Relaxed structures from a DFT study of a 5-layer stack of MoS2 in AbA BaB AcA CbC BcB stacking; sites lettered from the bottom, anions in capitals

They can include metastable forms, forms that only their symmetry keeps from distorting, and reference structures, such as a clean host or a free molecule. Many lattices were held, and may come from another functional.

A free-standing sheet (5 Mo and 10 S atoms), relaxed in r2SCAN+rVV10:
15
Lattice="2.7463 -1.5856 0 2.7463 1.5856 0 0 0 43" pbc="T T F"
S 0 0 7.5
Mo 1.831 0 9.058
S 0 0 10.617
S 1.831 0 13.735
Mo 0 0 15.293
S 1.831 0 16.852
S 0 0 19.942
Mo 3.662 0 21.5
S 0 0 23.059
S 3.662 0 26.149
Mo 1.831 0 27.706
S 3.662 0 29.266
S 1.831 0 32.382
Mo 3.662 0 33.941
S 1.831 0 35.5

A free-standing sheet (5 Mo and 10 S atoms), relaxed in rev-vdW-DF2:
15
Lattice="2.7394 -1.5816 0 2.7394 1.5816 0 0 0 43" pbc="T T F"
S 0 0 7.583
Mo 1.826 0 9.154
S 0 0 10.726
S 1.826 0 13.768
Mo 0 0 15.34
S 1.826 0 16.912
S 0 0 19.929
Mo 3.653 0 21.5
S 0 0 23.073
S 3.653 0 26.088
Mo 1.826 0 27.659
S 3.653 0 29.232
S 1.826 0 32.273
Mo 3.653 0 33.846
S 1.826 0 35.417

A free-standing sheet (5 Mo and 10 S atoms), relaxed in optB86b-vdW:
15
Lattice="2.7376 -1.5805 0 2.7376 1.5805 0 0 0 43" pbc="T T F"
S 0 0 7.54
Mo 1.825 0 9.112
S 0 0 10.685
S 1.825 0 13.745
Mo 0 0 15.318
S 1.825 0 16.89
S 0 0 19.928
Mo 3.65 0 21.5
S 0 0 23.073
S 3.65 0 26.11
Mo 1.825 0 27.682
S 3.65 0 29.255
S 1.825 0 32.315
Mo 3.65 0 33.888
S 1.825 0 35.459

A free-standing sheet (5 Mo and 10 S atoms), relaxed in LDA:
15
Lattice="2.7023 -1.5602 0 2.7023 1.5602 0 0 0 43" pbc="T T F"
S 0 0 7.886
Mo 1.802 0 9.443
S 0 0 11.002
S 1.802 0 13.929
Mo 0 0 15.488
S 1.802 0 17.047
S 0 0 19.943
Mo 3.603 0 21.5
S 0 0 23.059
S 3.603 0 25.954
Mo 1.802 0 27.511
S 3.603 0 29.071
S 1.802 0 31.997
Mo 3.603 0 33.556
S 1.802 0 35.113
